Relaxed structures: amorphous Fe58B34Si8

A learned potential made each cell by melting and quenching, and DFT then relaxed it at 0 K.

A cell of the glass, with its volume free (34 B, 58 Fe and 8 Si atoms), relaxed in r2SCAN:
100
Lattice="9.8044 0 0 0 9.8044 0 0 0 9.8044" pbc="T T T"
Fe 7.409 0.214 0.157
B 0.874 4.761 0.171
Fe 1.856 6.829 0.193
B 2.257 8.896 0.176
Fe 0.18 8.681 0.429
Fe 3.893 0.311 0.551
Fe 9.352 6.229 0.557
B 3.77 8.052 0.792
Fe 5.882 8.315 0.817
Fe 5.019 4.353 0.932
Fe 7.089 5.608 1.065
Fe 1.311 2.998 1.236
B 5.709 0.86 1.389
B 9.014 0.19 1.553
Fe 1.44 0.611 1.576
Fe 6.956 2.723 1.606
B 3.177 3.911 1.611
Si 9.134 4.197 1.796
Fe 8.157 7.837 1.924
B 0.553 7.293 2.042
Fe 2.337 8.263 2.141
Fe 1.625 5.415 2.153
Fe 3.72 1.962 2.473
Fe 4.538 6.79 2.471
Fe 7.287 0.071 2.681
Fe 9.172 1.869 2.682
B 5.95 4.885 2.728
Fe 4.72 9.337 2.789
B 6.333 7.965 2.911
B 2.272 3.541 2.995
B 5.757 1.369 3.08
B 7.099 6.289 3.092
B 1.552 1.958 3.187
Fe 4.039 4.598 3.304
Fe 9.215 6.061 3.296
Fe 0.019 8.992 3.288
B 7.32 1.979 3.656
Fe 7.652 4.117 3.668
B 3.5 8.04 3.849
Fe 0.342 3.724 3.861
Fe 2.336 0.081 3.978
Fe 1.645 7.235 4.105
Fe 5.503 3.041 4.187
B 8.492 0.713 4.309
Si 2.161 5.007 4.506
Fe 7.655 7.797 4.517
Fe 5.891 5.725 4.692
Si 4.345 0.9 4.76
Fe 2.804 2.664 4.789
B 9.591 7.417 4.846
Fe 0.532 1.425 4.919
B 3.813 6.513 4.867
Fe 5.318 8.115 4.874
Fe 6.592 0.573 5.056
Fe 8.23 2.604 5.559
B 6.52 3.956 5.645
B 0.471 5.999 5.632
Fe 8.343 5.209 5.851
Fe 0.695 9.06 5.875
B 8.526 0.365 6.036
Fe 4.136 4.497 5.952
Si 3.082 8.395 6.013
Fe 0.935 3.823 6.204
Fe 2.333 6.251 6.32
B 6.774 6.975 6.316
B 7.151 8.835 6.365
Fe 2.668 0.972 6.653
Fe 4.975 2.263 6.682
Fe 8.818 7.4 6.728
B 2.87 3.048 6.807
B 6.258 5.261 6.751
Fe 5.041 9.511 6.789
Fe 4.799 6.69 7.058
Si 0.135 1.575 7.215
B 9.078 3.833 7.354
B 2.696 4.667 7.537
Fe 7.081 0.995 7.56
Fe 7.092 3.514 7.586
Fe 0.495 5.614 7.949
Fe 1.417 8.084 7.957
Fe 8.998 9.375 8.046
B 2.885 6.377 8.202
Fe 6.512 8.131 8.211
B 4.043 0.901 8.291
Si 4.915 4.195 8.255
Fe 7.588 5.892 8.399
Fe 1.328 3.187 8.481
Fe 3.72 8.5 8.517
B 9.35 7.365 8.682
B 5.472 0.004 8.901
Fe 1.779 0.739 8.854
B 7.528 2.31 9.258
Fe 5.51 2.086 9.368
Fe 8.837 3.903 9.368
Si 4.731 6.451 9.531
B 6.736 3.907 9.573
Fe 2.915 4.753 9.575
B 7.917 7.745 9.708
Fe 9.391 1.516 9.75
Si 3.258 2.445 9.799

A cell of the glass, with its volume free (34 B, 58 Fe and 8 Si atoms), relaxed in r2SCAN:
100
Lattice="9.7972 0 0 0 9.7972 0 0 0 9.7972" pbc="T T T"
Fe 9.162 0.398 0.102
B 5.833 7.279 0.07
Fe 3.01 5.328 0.173
Fe 1.414 7.23 0.151
Fe 0.41 4.887 0.312
B 1.135 9.237 0.357
Fe 2.321 2.881 0.517
Fe 5.435 5.151 0.49
Fe 5.414 0.1 0.642
Fe 6.036 2.677 0.723
Fe 3.752 7.712 0.715
B 9.441 8.102 0.657
Fe 3.03 0.409 1.068
B 7.423 0.783 1.058
Fe 7.668 6.416 1.051
B 4.049 3.642 1.428
Fe 8.343 2.759 1.517
B 0.582 3.174 1.522
B 7.105 4.402 1.508
Fe 0.857 1.173 1.704
B 2.295 6.538 1.889
B 4.791 1.745 2.02
Fe 5.686 7.747 2.109
Fe 0.079 6.486 2.239
B 9.482 4.444 2.282
Fe 8.313 8.821 2.257
B 8.694 0.983 2.409
Fe 1.532 8.484 2.364
Fe 1.918 4.52 2.47
B 6.318 5.686 2.482
Fe 4.13 5.624 2.577
Fe 6.616 1.174 2.813
B 3.47 7.666 2.821
Fe 3.123 2.422 2.942
Fe 5.636 3.656 2.889
Fe 4.281 9.719 3.04
B 2.267 0.599 3.183
Fe 7.85 4.6 3.497
Fe 9.745 2.671 3.58
B 9.487 7.909 3.701
Fe 7.522 7.02 3.796
Fe 0.356 0.186 3.867
B 7.342 2.66 3.927
Si 6.456 9.106 4.003
Fe 2.079 6.467 4.131
B 5.879 5.44 4.15
Si 5.125 1.919 4.419
Fe 4.698 7.312 4.381
Si 9.759 5.285 4.516
Si 1.816 3.581 4.62
Fe 2.709 8.914 4.575
Fe 3.958 4.561 4.839
B 0.847 8.187 4.895
B 9.334 1.348 5.31
Fe 3.036 1.509 5.307
Fe 8.663 8.933 5.428
B 4.527 9.475 5.358
Fe 7.215 1.17 5.503
Fe 6.211 3.783 5.505
Fe 8.551 3.257 5.632
Fe 7.791 5.884 5.9
B 3.429 6.351 5.948
B 2.054 7.666 6.12
Fe 6.19 8.385 6.127
Si 1.112 0.263 6.16
Si 5.493 6.081 6.15
B 4.49 2.968 6.321
Fe 1.794 5.259 6.344
Fe 0.122 6.875 6.331
B 4.093 7.963 6.267
B 2.822 3.463 6.4
Fe 0.858 2.58 6.617
Fe 5.239 1.01 6.815
Fe 3.075 9.457 7.087
B 7.437 4.295 7.166
Fe 8.959 0.843 7.373
Si 8.063 7.957 7.408
B 6.986 9.757 7.356
Fe 9.476 4.669 7.554
Fe 4.094 4.871 7.598
B 8.261 2.837 7.723
Fe 3.42 2.281 7.935
Fe 2.919 7.097 7.928
Fe 5.838 3.282 7.986
Fe 0.689 8.554 7.973
Fe 6.655 6.145 8.209
Si 1.847 3.913 8.319
B 1.17 6.003 8.327
Fe 5.088 8.527 8.307
B 3.796 0.443 8.846
Fe 1.592 0.997 8.768
Fe 7.155 1.388 8.814
B 4.588 6.488 8.907
Fe 9.043 6.636 8.955
B 4.965 1.681 9.091
B 2.602 8.879 9.093
Fe 9.722 2.638 9.24
Fe 7.734 4.204 9.307
B 4.251 3.436 9.46
Fe 7.383 8.617 9.638

A cell of the glass, with its volume free (34 B, 58 Fe and 8 Si atoms), relaxed in r2SCAN:
100
Lattice="9.8537 0 0 0 9.8537 0 0 0 9.8537" pbc="T T T"
B 5.08 1.363 0.237
B 4.67 9.431 0.181
Fe 5.382 4.739 0.281
B 3.424 4.485 0.679
Fe 6.735 0.076 0.806
Fe 8.573 1.782 1.028
Fe 5.376 7.557 1.086
Si 0.433 3.357 1.215
Fe 3.099 6.456 1.177
Fe 1.168 8.16 1.174
B 3.456 8.641 1.307
Fe 3.395 2.516 1.451
Fe 5.97 2.675 1.491
Fe 7.899 4.37 1.501
Fe 0.275 5.794 1.479
Fe 1.42 0.812 1.618
B 6.406 5.835 1.682
Fe 7.898 7.205 2.034
Si 9.024 9.437 1.957
Fe 4.478 0.417 2.155
Fe 2.088 4.508 2.296
Fe 4.689 4.82 2.508
B 1.567 2.536 2.857
B 1.968 6.546 2.853
Si 6.218 8.825 3.012
Fe 7.13 1.162 3.089
B 7.128 3.174 3.1
Si 2.319 9.061 3.101
B 8.856 5.745 3.188
Fe 9.234 3.51 3.345
Si 4.276 7.068 3.27
Fe 0.197 7.677 3.38
B 3.09 3.26 3.476
Fe 0.237 0.974 3.726
Fe 5.117 2.798 3.809
Fe 6.975 5.095 3.754
Fe 2.916 1.282 3.994
B 5.149 0.824 4.058
Fe 0.744 5.49 4.21
Fe 8.291 9.011 4.197
Fe 3.302 5.02 4.495
B 5.213 5.72 4.536
Fe 4.22 9.004 4.592
Fe 2.449 7.373 4.695
B 8.256 1.08 4.751
Fe 1.362 3.245 4.837
Fe 6.211 7.641 4.982
Fe 7.426 2.818 5.128
B 3.449 3.025 5.217
Fe 8.47 6.535 5.19
B 9.413 2.302 5.252
B 9.275 4.095 5.432
Fe 1.069 9.106 5.394
Fe 6.445 0.289 5.568
B 0.684 6.979 5.65
B 0.963 1.324 5.723
B 2.08 5.775 5.846
B 6.407 5.778 5.773
Fe 5.203 4.06 5.871
B 7.78 8.498 6.05
Fe 4.229 1.233 6.205
B 2.341 2.173 6.338
Fe 4.295 6.652 6.274
B 3.146 8.677 6.351
Fe 8.952 0.598 6.603
B 4.958 8.941 6.577
Fe 7.712 4.546 6.776
Fe 0.394 5.251 6.854
Si 6.157 2.408 7.028
Fe 2.915 4.243 6.992
Fe 9.527 8.065 7.13
Fe 0.438 2.795 7.211
Fe 7.18 7.019 7.341
Fe 1.988 7.202 7.308
B 8.18 2.669 7.41
B 7.047 9.149 7.441
Fe 1.737 0.244 7.484
Si 5.611 5.253 7.834
B 3.799 9.46 7.783
B 8.662 5.766 7.937
B 2.395 2.494 8.11
Fe 5.58 0.528 8.215
Fe 5.275 7.833 8.474
B 8.911 1.709 8.614
B 7.613 0.476 8.661
Fe 4.387 3.079 8.779
Fe 3.589 5.892 8.781
B 1.029 8.298 8.815
Fe 9.028 3.958 9.065
Fe 6.94 2.51 9.209
Fe 3.247 0.978 9.313
Fe 1.667 4.485 9.276
Fe 9.547 6.85 9.265
Fe 3.043 8.334 9.279
Fe 0.944 1.898 9.391
B 1.733 6.709 9.449
Si 7.582 8.17 9.42
Fe 9.408 9.673 9.428
Fe 7.34 5.853 9.558
B 1.571 9.744 9.617

A cell of the glass, with its volume free (34 B, 58 Fe and 8 Si atoms), relaxed in r2SCAN:
100
Lattice="9.8349 0 0 0 9.8349 0 0 0 9.8349" pbc="T T T"
Fe 5.179 5.228 0.018
B 0.473 8.044 0.022
Si 6.15 7.43 0.292
Fe 9.264 9.748 0.344
Fe 9.483 2.407 0.516
Fe 7.284 3.607 0.573
B 3.292 4.039 0.632
Fe 2.359 2.245 0.725
Fe 4.965 2.724 0.658
B 3.157 5.789 0.658
Fe 2.144 9.346 0.974
B 7.082 5.638 1.062
Fe 8.442 7.227 1.143
Fe 3.896 7.689 1.146
Si 4.268 0.544 1.236
Fe 9.356 4.855 1.235
Fe 1.288 6.608 1.343
B 1.497 3.945 1.385
B 0.824 0.891 1.644
Fe 6.937 1.175 1.74
B 5.927 4.523 1.815
B 7.978 9.136 1.845
B 4.228 4.823 1.877
Fe 5.965 8.929 2.133
B 8.374 2.912 2.337
Fe 0.262 8.6 2.317
B 2.485 1.234 2.49
B 6.538 3.044 2.462
Fe 5.634 6.481 2.469
B 2.411 7.931 2.62
Fe 0.751 2.554 2.847
B 1.149 4.722 2.834
Fe 3.015 3.424 2.925
Fe 7.649 4.943 2.933
Fe 8.909 0.738 2.981
Fe 2.944 5.908 2.973
Fe 4.867 1.785 3.312
Fe 0.116 6.411 3.438
B 4.039 7.548 3.437
Fe 3.652 9.513 3.392
Fe 7.855 7.815 3.577
Fe 5.358 4.18 3.832
B 5.67 7.984 3.941
B 2.883 1.7 4.113
Fe 1.29 0.251 4.206
Fe 7.433 2.407 4.228
Fe 6.299 0.17 4.349
Fe 9.451 4.086 4.271
B 9.819 8.369 4.361
B 9.71 1.815 4.595
B 8.384 5.928 4.667
Fe 2.184 7.654 4.729
Si 1.719 5.11 4.849
B 7.409 4.419 4.906
Fe 6.366 6.214 4.924
Si 4.044 5.805 5.042
B 5.542 1.917 5.329
B 6.699 8.248 5.314
Fe 1.583 2.774 5.357
Fe 8.599 0.056 5.504
Fe 3.903 3.295 5.593
Fe 4.524 8.094 5.748
Fe 3.736 0.753 5.807
B 0.699 8.799 5.838
Fe 0.113 6.788 5.987
B 7.079 1.494 6.17
Fe 8.924 2.571 6.224
Fe 6.352 3.521 6.361
Fe 1.127 0.815 6.65
Fe 8.121 5.319 6.627
Fe 0.598 4.513 6.928
Fe 2.55 6.054 6.938
Fe 6.334 9.489 6.883
B 2.734 2.241 7
Si 6.541 7.111 7.033
Fe 2.459 8.578 6.99
Fe 5.064 5.309 7.226
Fe 5.298 1.732 7.626
B 8.489 7.1 7.603
B 4.369 9.456 7.573
Fe 9.821 8.621 7.776
Si 9.146 1.028 8.069
Fe 1.067 2.662 8.223
Fe 7.967 3.076 8.179
Fe 3.732 3.506 8.334
Fe 4.604 7.403 8.293
B 5.99 3.758 8.531
Fe 3.074 0.993 8.593
B 3.502 5.599 8.709
Fe 0.007 6.239 8.749
Si 7.725 8.671 8.822
B 1.581 9.274 8.816
Fe 7.46 5.591 8.892
B 9.37 4.233 8.97
Fe 2.229 7.231 9.082
B 3.427 8.898 9.066
Si 7.086 1.371 9.342
Fe 5.493 9.574 9.329
Fe 1.654 4.693 9.358
B 1.115 1.017 9.558
